Relaxed surfaces of Tl2MoF5 (Pnma)

Miller indices refer to the conventional cell with roughly a = 7.8 Å, b = 5.9 Å, c = 12.2 Å. A slab's termination, or an adsorbate's site, needn't be the most stable one. Unless it was free, the lattice is the bulk crystal's, which may come from another functional.

A (001) slab (20 F, 4 Mo and 8 Tl atoms), relaxed in r2SCAN+U with the first 12 atoms held:
32
Lattice="5.944 0 0 0 7.7555 0 0 0 26.551" pbc="T T F"
Tl 1.486 5.018 11.283
F 4.458 5.459 11.3
F 0.038 2.588 11.575
F 2.934 2.588 11.575
F 1.486 0.245 12.685
Tl 4.458 7.641 13.13
Tl 4.458 3.764 13.421
F 1.486 4.122 13.866
F 0.038 6.466 14.976
F 2.934 6.466 14.976
Tl 1.486 1.14 15.268
F 4.458 1.581 15.251
Tl 1.486 7.212 7.652
F 4.458 7.61 7.803
F 2.985 5.272 8.795
F 5.931 5.272 8.795
F 1.486 2.14 9.081
Tl 4.458 2.799 9.151
Mo 4.458 6.481 9.484
F 0.036 7.726 10.214
F 2.936 7.726 10.214
Mo 1.486 1.303 10.936
Mo 1.486 5.181 15.615
F 0.036 3.849 16.337
F 2.936 3.849 16.337
Mo 4.458 2.603 17.067
Tl 4.458 6.677 17.4
F 1.486 6.018 17.47
F 2.985 1.394 17.756
F 5.931 1.394 17.756
F 4.458 3.732 18.748
Tl 1.486 3.335 18.899

A (111) slab (60 F, 12 Mo and 24 Tl atoms), relaxed in r2SCAN+U with the first 38 atoms held:
96
Lattice="9.7713 0 0 3.6158 13.1376 0 0 0 27.9259" pbc="T T F"
Tl 4.429 4.868 11.645
Tl 10.31 2.87 11.693
Tl 6.693 0.518 11.83
F 3.616 1.694 11.761
F 10.309 8.263 11.761
Tl 6.418 11.658 11.878
F 9.502 0.128 12.031
F 9.6 5.477 12.113
Tl 3.615 9.09 12.6
F 2.569 6.413 12.769
F 6.424 9.244 13.012
Mo 10.439 6.872 13.339
F 5.775 6.477 13.368
F 5.647 2.392 13.749
F 8.15 12.889 13.775
Mo 3.745 1.669 13.864
F 2.906 3.527 13.89
F 1.808 0.847 13.963
Tl 7.507 4.292 13.95
F 8.501 7.416 13.963
Tl 9.496 10.54 13.976
F 4.325 11.305 14.036
Mo 9.642 0.025 14.062
F 8.852 1.943 14.151
F 11.356 12.44 14.177
Mo 6.564 7.959 14.587
F 11.228 8.355 14.557
F 10.579 5.587 14.914
F 4.662 8.419 15.157
Tl 3.617 5.742 15.326
F 7.403 9.355 15.813
F 3.885 1.566 15.895
Tl 10.585 3.174 16.048
Tl 6.694 1.176 16.096
F 0 0 16.164
F 6.694 6.569 16.164
Tl 6.693 11.962 16.233
Tl 2.802 9.964 16.281
F 6.89 3.117 7.483
Tl 4.657 4.51 7.474
Tl 6.071 0.503 7.58
F 3.723 1.896 7.642
F 3.438 6.877 8.056
F 6.174 8.029 8.264
Tl 7.615 10.421 8.327
F 10.307 11.158 8.798
Mo 4.353 8.42 8.976
F 9.309 8.425 9.036
F 9.258 4.019 9.338
F 7.967 1.268 9.373
Mo 7.375 3.262 9.469
F 6.442 5.101 9.55
Tl 10.903 5.954 9.516
F 7.853 12.993 9.55
Mo 3.468 1.757 9.647
F 12.227 9.036 9.633
Tl 13.126 12.363 9.621
F 5.451 2.443 9.716
F 2.867 3.759 9.689
F 1.571 1.047 9.756
F 5.247 10.091 9.799
Mo 10.335 9.739 10.248
F 4.621 7.4 10.646
Tl 7.412 7.27 10.781
F 8.457 10.317 10.839
F 7.648 3.181 11.521
F 11.294 11.007 11.527
F 5.841 3.779 16.334
F 9.481 11.683 16.491
F 8.659 4.562 17.035
Tl 9.759 7.301 17.111
Mo 6.768 5.041 17.644
F 1.886 5.196 17.649
F 3.151 8.003 17.864
F 1.999 0.597 18.124
F 4.84 5.618 18.217
F 4.367 11.007 18.217
Mo 3.737 13.001 18.3
F 9.112 1.771 18.36
Tl 3.824 2.529 18.414
Tl 6.106 8.641 18.41
F 10.313 9.653 18.435
F 11.51 12.253 18.387
Mo 9.548 11.527 18.462
F 7.685 10.843 18.655
F 5.432 0.357 18.751
F 7.746 6.418 18.835
F 6.75 3.569 19.043
Mo 3.02 6.277 19.038
Tl 9.836 4.6 19.706
F 10.972 6.949 19.679
F 2.728 4.582 20.122
Tl 2.715 9.6 20.08
Tl 7.513 1.512 20.274
F 4.075 7.495 20.304
F 13.323 12.962 20.287

A (101) slab (40 F, 8 Mo and 16 Tl atoms), relaxed in r2SCAN+U with the first 26 atoms held:
64
Lattice="5.944 0 0 0 14.5082 0 0 0 26.9684" pbc="T T F"
F 4.458 0.886 11.323
F 1.486 12.511 11.565
F 0.038 5.645 11.665
F 2.934 5.645 11.665
Tl 4.458 7.834 11.672
F 1.486 8.402 11.737
Mo 1.486 10.44 11.698
Tl 1.486 0.701 11.864
Tl 4.458 12.733 11.947
F 1.486 3.415 12.731
Tl 4.458 3.665 13.094
F 0.038 10.592 13.124
F 2.934 10.592 13.124
F 3.01 14.278 13.844
F 5.906 14.278 13.844
Tl 1.486 6.697 13.874
F 4.458 6.948 14.238
Tl 1.486 12.138 15.021
Tl 4.458 9.661 15.104
F 4.458 1.96 15.232
Tl 1.486 2.529 15.297
F 3.01 4.717 15.304
F 5.906 4.717 15.304
Mo 4.458 14.43 15.27
F 4.458 12.359 15.403
F 1.486 9.476 15.646
F 0.051 10.483 7.45
F 2.921 10.483 7.45
Tl 1.486 2.465 7.57
F 4.458 3.001 7.808
Tl 1.486 8.53 8.095
Tl 1.486 12.755 8.58
F 4.458 8.285 8.681
F 0.063 0.722 8.759
F 2.909 0.722 8.759
Mo 4.458 10.385 8.758
Tl 4.458 5.5 8.861
F 1.486 5.285 9.066
F 4.458 12.389 9.057
Mo 4.458 1.806 9.492
F 0.007 3.138 10.195
F 2.965 3.138 10.195
F 0.054 10.234 10.191
F 2.918 10.234 10.191
Mo 1.486 4.427 10.923
Mo 4.458 5.935 16.045
F 3.026 0.128 16.778
F 5.89 0.128 16.778
F 2.978 7.224 16.773
F 5.937 7.224 16.773
Mo 1.486 8.556 17.476
F 4.458 5.076 17.901
F 1.486 12.481 17.911
Tl 1.486 4.86 18.107
F 3.035 9.639 18.21
F 5.881 9.639 18.21
Mo 1.486 14.484 18.21
F 1.486 2.076 18.289
Tl 4.458 12.113 18.39
Tl 4.458 1.83 18.875
F 1.486 7.359 19.16
Tl 4.458 7.896 19.398
F 3.023 14.385 19.519
F 5.893 14.385 19.519

A (100) slab (40 F, 8 Mo and 16 Tl atoms), relaxed in r2SCAN+U:
64
Lattice="5.944 0 0 0 12.2613 0 0 0 31.6891" pbc="T T F"
Tl 1.486 11.633 7.142
F 0.042 1.26 7.721
F 2.93 1.26 7.721
F 4.458 10.975 7.857
Mo 4.458 0.544 8.832
Tl 1.486 2.866 9.936
F 4.458 2.187 10.015
Tl 4.458 9.466 10.044
F 0.009 11.866 10.017
F 2.963 11.866 10.017
F 1.486 9.514 10.625
Mo 1.486 11.404 11.435
Tl 1.486 6.875 11.476
F 4.458 6.932 11.637
F 0.051 4.404 11.707
F 2.921 4.404 11.707
F 1.486 1.132 12.046
Tl 4.458 1.163 12.667
Mo 4.458 5.185 12.765
F 0.014 10.962 12.762
F 2.958 10.962 12.762
F 1.486 8.436 13.747
Tl 4.458 8.97 13.843
Tl 1.486 3.084 13.978
F 4.458 3.567 14.016
F 0.02 6.028 14.002
F 2.952 6.028 14.002
F 2.994 1.036 15.07
F 5.922 1.036 15.07
Mo 1.486 6.972 15.181
Tl 1.486 10.988 15.172
F 4.458 10.893 15.725
F 0.017 7.871 16.265
F 2.955 7.871 16.265
Mo 4.458 0.596 16.414
F 1.486 5.392 16.506
Tl 4.458 5.153 16.66
F 4.458 2.451 17.273
Tl 1.486 2.884 17.697
F 2.994 0.037 17.825
F 5.922 0.037 17.825
Tl 4.458 9.357 17.881
F 1.486 9.861 18.31
F 4.458 6.68 18.924
Tl 1.486 7.299 18.875
Mo 1.486 11.707 19.21
F 0.008 4.186 19.424
F 2.964 4.186 19.424
F 1.486 1.401 19.922
Tl 4.458 1.324 20.159
Mo 4.458 5.196 20.37
F 3.018 11.325 20.466
F 5.898 11.325 20.466
F 1.486 8.67 21.2
F 2.984 6.243 21.414
F 5.932 6.243 21.414
Tl 1.486 3.538 21.745
Tl 4.458 9.369 21.657
F 4.458 3.795 21.861
Mo 1.486 7.17 22.589
F 3.02 7.957 23.649
F 5.896 7.957 23.649
F 1.486 5.486 23.759
Tl 4.458 5.98 24.291

A (100) slab (60 F, 12 Mo and 24 Tl atoms), relaxed in r2SCAN+U:
96
Lattice="5.944 0 0 0 12.2613 0 0 0 39.4446" pbc="T T F"
Tl 1.486 11.61 7.166
F 0.041 1.234 7.754
F 2.931 1.234 7.754
F 4.458 10.946 7.888
Mo 4.458 0.514 8.864
Tl 1.486 2.833 9.976
F 0.009 11.834 10.047
F 2.963 11.834 10.047
F 4.458 2.153 10.055
Tl 4.458 9.431 10.075
F 1.486 9.476 10.642
Tl 1.486 6.841 11.525
Mo 1.486 11.362 11.459
F 4.458 6.89 11.684
F 0.05 4.357 11.756
F 2.922 4.357 11.756
F 1.486 1.086 12.087
Tl 4.458 1.125 12.7
Mo 4.458 5.142 12.815
F 0.011 10.905 12.778
F 2.961 10.905 12.778
F 1.486 8.385 13.795
Tl 4.458 8.92 13.873
Tl 1.486 3.05 14.012
F 0.024 5.985 14.044
F 2.948 5.985 14.044
F 4.458 3.529 14.07
F 2.99 1.008 15.104
F 5.926 1.008 15.104
Mo 1.486 6.921 15.23
Tl 1.486 10.961 15.186
F 4.458 10.867 15.708
F 0.025 7.803 16.334
F 2.947 7.803 16.334
Mo 4.458 0.554 16.438
F 1.486 5.357 16.578
Tl 4.458 5.058 16.786
F 4.458 2.418 17.271
Tl 1.486 2.853 17.765
F 0.005 12.216 17.811
F 2.967 12.216 17.811
Tl 4.458 9.313 17.866
F 1.486 9.751 18.341
Tl 1.486 7.093 18.905
F 4.458 6.828 19.15
Mo 1.486 11.605 19.186
F 3.005 4.373 19.314
F 5.911 4.373 19.314
F 1.486 1.289 19.939
Tl 4.458 1.216 20.419
Mo 4.458 5.221 20.456
F 0.037 11.124 20.533
F 2.935 11.124 20.533
F 1.486 8.591 21.486
Tl 4.458 9.095 21.502
F 2.978 6.127 21.658
F 5.938 6.127 21.658
Tl 1.486 3.163 21.815
F 4.458 3.674 21.79
F 3.011 1.134 22.783
F 5.905 1.134 22.783
Mo 1.486 7.052 22.828
Tl 1.486 11.038 22.897
F 4.458 10.968 23.41
F 0.018 7.926 23.937
F 2.954 7.926 23.937
Mo 4.458 0.664 24.136
F 1.486 5.44 24.124
Tl 4.458 5.229 24.324
F 4.458 2.51 25.006
Tl 1.486 2.956 25.443
F 2.999 0.089 25.542
F 5.917 0.089 25.542
Tl 4.458 9.399 25.552
F 1.486 9.912 26.023
F 4.458 6.733 26.626
Tl 1.486 7.348 26.553
Mo 1.486 11.759 26.922
F 0.016 4.236 27.156
F 2.956 4.236 27.156
F 1.486 1.453 27.636
Tl 4.458 1.373 27.89
Mo 4.458 5.255 28.081
F 3.017 11.381 28.18
F 5.899 11.381 28.18
F 1.486 8.724 28.88
F 2.982 6.309 29.112
F 5.934 6.309 29.112
Tl 4.458 9.409 29.33
Tl 1.486 3.599 29.479
F 4.458 3.871 29.588
Mo 1.486 7.239 30.284
F 3.02 8.029 31.34
F 5.896 8.029 31.34
F 1.486 5.559 31.463
Tl 4.458 6.056 31.994

A (111) slab (60 F, 12 Mo and 24 Tl atoms), relaxed in r2SCAN+U with the first 38 atoms held:
96
Lattice="9.7713 0 0 3.6158 13.1376 0 0 0 27.9744" pbc="T T F"
Tl 4.429 4.868 11.645
Tl 10.31 2.87 11.693
Tl 6.693 0.518 11.83
F 3.616 1.694 11.761
F 10.309 8.263 11.761
Tl 6.418 11.658 11.878
F 9.502 0.128 12.031
F 9.6 5.477 12.113
Tl 3.615 9.09 12.6
F 2.569 6.413 12.769
F 6.424 9.244 13.012
Mo 10.439 6.872 13.339
F 5.775 6.477 13.368
F 5.647 2.392 13.749
F 8.15 12.889 13.775
Mo 3.745 1.669 13.864
F 2.906 3.527 13.89
F 1.808 0.847 13.963
Tl 7.507 4.292 13.95
F 8.501 7.416 13.963
Tl 9.496 10.54 13.976
F 4.325 11.305 14.036
Mo 9.642 0.025 14.062
F 8.852 1.943 14.151
F 11.356 12.44 14.177
Mo 6.564 7.959 14.587
F 11.228 8.355 14.557
F 10.579 5.587 14.914
F 4.662 8.419 15.157
Tl 3.617 5.742 15.326
F 7.403 9.355 15.813
F 3.885 1.566 15.895
Tl 10.585 3.174 16.048
Tl 6.694 1.176 16.096
F 0 0 16.164
F 6.694 6.569 16.164
Tl 6.693 11.962 16.233
Tl 2.802 9.964 16.281
Tl 4.777 4.465 7.409
F 7.178 3.441 7.467
F 3.322 1.974 7.64
Tl 10.273 2.439 7.63
F 3.593 6.852 8.06
Tl 7.74 10.872 8.247
F 6.252 8.14 8.332
F 10.288 11.05 8.723
Mo 4.407 8.464 8.98
F 9.445 8.223 9.057
F 9.283 4.157 9.321
F 8.41 1.559 9.359
Mo 7.381 3.347 9.475
F 1.52 1.166 9.631
Mo 3.481 1.769 9.632
F 5.476 2.448 9.631
F 6.302 5.108 9.568
Tl 11.09 6.126 9.621
F 12.234 9.001 9.615
Tl 12.903 12.251 9.64
F 2.819 3.743 9.653
F 7.701 12.951 9.698
F 5.135 10.204 9.803
Mo 10.319 9.677 10.198
Tl 7.423 7.337 10.696
F 4.574 7.436 10.659
F 8.422 10.249 10.728
F 11.23 11.046 11.435
F 7.587 3.197 11.541
F 9.569 11.371 16.566
F 6.155 3.744 16.735
Tl 9.749 7.389 16.899
F 8.858 4.851 17.383
F 2.81 7.568 17.355
F 2.238 4.661 17.652
Mo 6.907 5.284 17.852
F 8.506 1.81 18.142
F 1.551 1.48 18.224
F 4.752 11.591 18.158
Mo 9.751 0.156 18.278
F 4.913 5.782 18.281
F 11.647 12.061 18.266
Tl 3.979 2.665 18.431
Mo 9.697 11.337 18.545
F 5.511 0.164 18.633
Tl 5.522 8.879 18.567
F 10.398 9.432 18.711
Mo 2.948 6.195 18.918
F 7.596 6.977 18.878
F 7.968 10.564 19.156
F 10.72 6.492 19.406
F 7.101 4.092 19.48
Tl 10.156 3.817 19.618
F 3.752 7.698 19.999
F 9.469 0.453 20.247
F 2.952 4.627 20.218
Tl 7.167 1.666 20.285
Tl 9.156 8.099 20.502

A (011) slab (40 F, 8 Mo and 16 Tl atoms), relaxed in r2SCAN+U with the first 22 atoms held:
64
Lattice="7.7555 0 0 0 13.6261 0 0 0 25.4039" pbc="T T F"
Tl 1.14 6.496 10.897
Tl 2.738 13.309 10.897
Mo 5.18 6.803 11.046
Mo 6.453 13.616 11.046
F 5.459 1.629 11.84
F 6.174 8.442 11.84
F 6.466 5.601 12.073
F 5.167 12.414 12.073
Tl 7.641 3.276 12.639
Tl 3.992 10.089 12.639
F 0 0 12.702
F 3.878 6.813 12.702
Tl 3.764 3.537 12.765
Tl 0.114 10.35 12.765
F 2.588 1.212 13.331
F 1.29 8.025 13.331
F 1.581 5.184 13.564
F 2.297 11.997 13.564
Mo 1.302 0.01 14.358
Mo 2.576 6.823 14.358
Tl 5.018 0.317 14.507
Tl 6.616 7.13 14.507
Tl 3.844 12.813 7.418
Tl 0.299 5.404 7.528
F 7.648 2.866 7.566
F 1.898 10.865 7.799
F 2.464 3.909 8.041
F 2.329 0.914 8.273
F 1.358 8.075 8.482
Mo 1.295 2.552 9.014
Mo 2.739 9.487 8.964
Tl 4.851 3.074 9.069
Tl 6.931 9.759 9.13
F 4.281 10.803 9.168
F 5.115 0.086 9.49
F 6.488 6.869 9.487
F 0.342 4.191 9.857
F 3.849 8.062 10.016
F 0.067 1.235 10.096
F 4.155 5.156 10.412
F 7.447 11.923 10.439
F 2.7 2.382 10.554
F 1.701 9.734 10.638
F 6.578 4.431 14.85
F 5.579 10.705 14.766
F 0.277 1.657 14.992
F 3.569 8.516 14.965
F 3.945 5.579 15.308
F 7.727 12.377 15.388
F 4.219 2.622 15.547
F 1.237 6.727 15.914
F 2.61 13.571 15.917
F 0.404 9.636 16.236
Tl 0.974 3.74 16.335
Tl 3.054 10.68 16.274
Mo 5.173 4.261 16.39
Mo 6.617 10.952 16.44
F 5.236 12.364 16.921
F 6.207 5.9 17.131
F 6.342 2.904 17.363
F 5.776 9.574 17.605
F 3.77 3.947 17.838
Tl 4.177 1.409 17.875
Tl 7.722 7.626 17.986

A (210) slab (80 F, 16 Mo and 32 Tl atoms), relaxed in r2SCAN+U with the first 62 atoms held:
128
Lattice="12.2613 0 0 0 14.1941 0 0 0 28.6174" pbc="T T F"
F 4.766 3.162 11.584
F 1.09 4.989 11.573
F 1.365 10.259 11.584
F 5.041 12.086 11.573
Tl 9.341 1.182 11.968
Tl 9.051 8.279 11.968
F 2.474 1.111 12.078
F 10.896 6.361 12.12
F 3.656 8.208 12.078
F 7.496 13.458 12.12
Mo 11.53 4.445 12.406
Mo 6.862 11.542 12.406
Tl 7.204 4.357 12.542
Tl 11.188 11.454 12.542
F 0 2.489 12.685
F 6.131 9.586 12.685
Tl 5.058 0.622 12.828
Tl 1.073 7.719 12.828
Mo 0.731 0.533 12.963
Mo 5.399 7.63 12.963
F 4.766 5.714 13.249
F 1.365 12.812 13.249
F 9.787 3.867 13.292
F 8.605 10.964 13.292
Tl 2.92 3.796 13.401
Tl 3.21 10.893 13.401
F 7.496 1.816 13.785
F 7.221 7.087 13.796
F 10.896 8.913 13.785
F 11.171 14.184 13.796
F 0 4.978 14.309
F 6.131 12.075 14.309
F 1.365 1.043 14.832
F 5.041 2.87 14.821
F 4.766 8.14 14.832
F 1.09 9.967 14.821
Tl 9.341 6.161 15.216
Tl 9.051 13.258 15.216
F 2.474 6.089 15.326
F 3.656 13.186 15.326
F 7.496 4.242 15.368
F 10.896 11.339 15.368
Mo 6.862 2.326 15.654
Mo 11.53 9.423 15.654
Tl 11.188 2.238 15.79
Tl 7.204 9.335 15.79
F 6.131 0.37 15.933
F 0 7.467 15.933
Tl 5.058 5.6 16.075
Tl 1.073 12.697 16.075
Mo 0.731 5.511 16.211
Mo 5.399 12.608 16.211
F 8.605 1.749 16.54
F 1.365 3.596 16.497
F 9.787 8.846 16.54
F 4.766 10.693 16.497
Tl 3.21 1.677 16.649
Tl 2.92 8.774 16.649
F 11.171 4.968 17.044
F 7.496 6.794 17.033
F 7.221 12.065 17.044
F 10.896 13.891 17.033
F 10.484 12.702 7.663
F 8.291 5.725 7.872
F 6.397 2.026 7.993
Tl 8.722 3.071 8.245
F 5.377 7.15 8.415
F 0.74 0.269 8.482
Tl 9.312 10.529 8.667
F 3.595 3.179 9.053
F 2.78 10.415 9.115
F 10.067 0.896 9.231
Mo 7.078 6.436 9.315
F 7.982 8.251 9.311
Mo 11.361 13.505 9.263
Tl 10.759 6.256 9.355
F 0.337 11.782 9.438
Tl 7.456 13.764 9.362
F 6.107 4.574 9.452
Tl 5.214 9.531 9.63
Tl 1.176 2.507 9.718
Mo 5.446 2.596 9.714
Mo 0.945 9.8 9.704
F 1.448 7.861 9.805
Tl 3.442 5.899 9.979
Tl 2.86 13.181 10.039
F 4.938 0.633 10.056
F 11.255 9.267 10.109
F 9.868 12.523 10.311
F 7.339 2.123 10.48
F 10.921 3.937 10.523
F 7.447 10.999 10.528
F 8.607 5.808 10.555
F 5.999 7.102 11.029
F 0.003 0.036 11.065
F 6.134 2.824 17.552
F 12.129 9.951 17.589
F 1.208 0.738 18.136
F 1.317 6.054 18.09
F 2.477 11.244 18.062
F 4.791 13.116 18.095
F 3.736 4.528 18.306
F 5.127 7.791 18.504
F 11.067 2.227 18.561
Tl 8.988 3.873 18.579
Tl 9.574 11.154 18.638
F 7.583 9.193 18.813
Mo 11.577 0.264 18.904
Tl 7.308 0.353 18.9
Mo 7.077 7.255 18.913
Tl 11.346 7.522 18.987
F 6.464 5.273 19.179
F 12.24 12.48 19.165
Tl 1.324 3.29 19.255
F 1.85 8.801 19.307
Mo 0.948 10.618 19.302
Tl 4.628 10.797 19.263
F 3.939 1.961 19.386
Mo 5.23 3.548 19.354
F 8.911 6.638 19.503
F 9.726 13.874 19.565
Tl 3.185 6.525 19.948
F 6.871 2.591 20.135
F 11.509 9.903 20.203
Tl 2.592 13.982 20.37
F 0.268 0.836 20.623
F 2.161 11.327 20.745
F 4.351 4.349 20.954

A (122) slab (100 F, 20 Mo and 40 Tl atoms), relaxed in r2SCAN+U with the first 74 atoms held:
160
Lattice="13.6261 0 0 -2.5929 16.4073 0 0 0 29.5553" pbc="T T F"
Mo 0.01 6.641 11.711
Mo 6.823 5.437 12.127
F 1.578 7.888 12.086
F 0 0 12.249
Tl 3.276 0.087 12.152
F -1.296 8.204 12.249
Tl 7.757 16.32 12.346
F 9.455 8.519 12.413
Mo 4.21 10.971 12.372
Mo 11.023 9.766 12.787
Tl 0.317 3.177 13.063
F 8.391 4.685 13.19
F 6.761 7.168 13.201
F -0.964 10.966 13.214
F 9.822 11.317 13.339
F 5.432 15.393 13.265
F 11.085 3.136 13.403
Tl 3.903 7.409 13.443
F 5.849 10.289 13.448
F 5.517 4.538 13.514
Tl 7.496 12.613 13.491
F 4.22 12.741 13.514
Tl 0.944 12.87 13.536
Tl 7.13 1.666 13.584
F -0.052 5.94 13.624
F 2.591 15.193 13.579
F -1.381 14.166 13.688
F 4.272 1.908 13.827
F 2.642 4.39 13.837
F 3.008 10.089 13.762
F 9.404 14.517 13.813
Tl 10.716 5.899 13.964
Mo 11.043 15.716 14.24
F 1.578 0.556 14.614
Tl 0.683 9.163 14.681
Mo 4.23 14.512 14.655
F 12.33 0.872 14.778
F 11.033 9.075 14.778
F 9.455 1.187 14.942
Mo 4.21 3.639 14.9
Tl 7.757 8.988 14.875
Mo 11.023 2.435 15.316
Tl 11.35 12.252 15.592
F 12.662 3.634 15.743
F 5.799 13.761 15.718
F 4.168 16.243 15.729
F 5.432 8.062 15.793
F 9.822 3.985 15.867
F 8.492 12.211 15.931
Tl 3.903 0.078 15.971
F 5.849 2.958 15.976
Tl 7.496 5.281 16.019
F 4.22 5.41 16.042
F 2.924 13.613 16.042
Tl 0.944 5.538 16.064
F 2.591 7.862 16.108
Tl 4.537 10.742 16.113
F 12.245 6.834 16.216
F 10.981 15.015 16.152
F 3.008 2.758 16.291
F 9.404 7.185 16.341
F 1.679 10.983 16.355
F 0.049 13.466 16.365
Tl 8.123 14.974 16.492
Mo 11.043 8.384 16.768
F -1.014 9.632 17.142
Tl 0.683 1.831 17.209
Mo 4.23 7.18 17.183
F 11.033 1.744 17.306
F 9.737 9.947 17.306
Tl 7.757 1.656 17.403
Mo 1.617 12.714 17.429
F 6.862 10.263 17.47
Mo 8.43 11.51 17.844
Tl 10.067 14.781 7.466
F 8.184 13.262 8.203
F 13.382 1.078 8.284
Tl 9.387 0.235 8.494
F -1.8 13.242 8.468
F 1.06 12.38 8.577
F 5.254 13.338 8.56
F 8.318 2.543 8.665
F 6.916 0.131 8.842
Tl 3.392 11.503 8.782
F 5.163 2.732 9.062
Tl -0.165 3.818 9.166
Mo -0.063 13.894 9.314
Mo 6.888 12.714 9.616
F -0.268 7.462 9.847
Mo 6.796 1.891 9.881
F 9.554 15.474 9.866
F -1.18 15.575 9.854
Tl 10.574 7.52 10.055
F 1.564 14.817 10.064
Mo 13.509 0.57 10.22
F 1.225 2.111 10.543
F 12.075 1.994 10.588
Tl 0.335 10.095 10.576
F 8.306 11.754 10.695
F 6.846 14.348 10.724
F 8.147 6.293 10.829
F 11.173 10.29 10.834
F 8.47 1.069 10.899
Tl 3.752 3.852 10.903
F 5.467 11.864 10.928
Tl 4.001 14.828 10.865
Tl 9.868 3.616 11.04
F -0.314 12.923 11.016
F 6.848 3.615 11.101
F 1.094 5.013 11.09
F 5.178 6.13 11.137
Tl 6.98 8.767 11.098
F 2.64 11.681 11.238
F 5.543 1.025 11.295
F 11.914 5.517 11.253
F 4.34 9.286 11.282
Tl 10.557 13.051 11.26
F 5.239 0.852 18.219
F 5.8 6.462 18.293
F 10.158 12.649 18.265
Tl 11.592 5.17 18.373
F 4.103 8.811 18.362
F 3.293 12.06 18.402
F 7.306 13.13 18.438
Tl -1.541 14.513 18.406
F 8.78 5.201 18.474
Tl 4.795 14.198 18.503
F 1.638 14.568 18.481
F 3.051 6.152 18.562
F 0.22 6.581 18.645
Tl 4.411 3.491 18.664
F 10.908 7.842 18.717
Tl 1.469 9.218 18.677
F 0.254 11.976 18.753
F 1.355 3.777 18.887
F 9.798 16.014 18.92
F 7.047 16.063 18.926
F 2.515 0.562 18.966
Tl 8.041 7.986 19.017
Mo 11.05 1.119 19.326
F 6.844 3.306 19.4
Tl 11.548 10.588 19.465
F 9.612 2.614 19.725
F 8.699 10.719 19.709
Mo 1.757 16.288 19.702
F 12.486 2.519 19.765
Mo 1.519 5.611 19.895
Mo 8.426 4.298 20.193
Tl 8.45 14.335 20.462
F 3.376 15.465 20.493
Tl 4.686 6.874 20.803
F 2.008 7.387 20.76
F 4.202 1.482 20.891
F 7.279 5.801 20.856
Tl 1.688 2.347 21.023
F 3.018 4.643 20.965
F 10.132 5.027 21.047
F 11.081 0.497 21.234
F 0.087 4.926 21.177
Tl 11.871 3.509 22.034
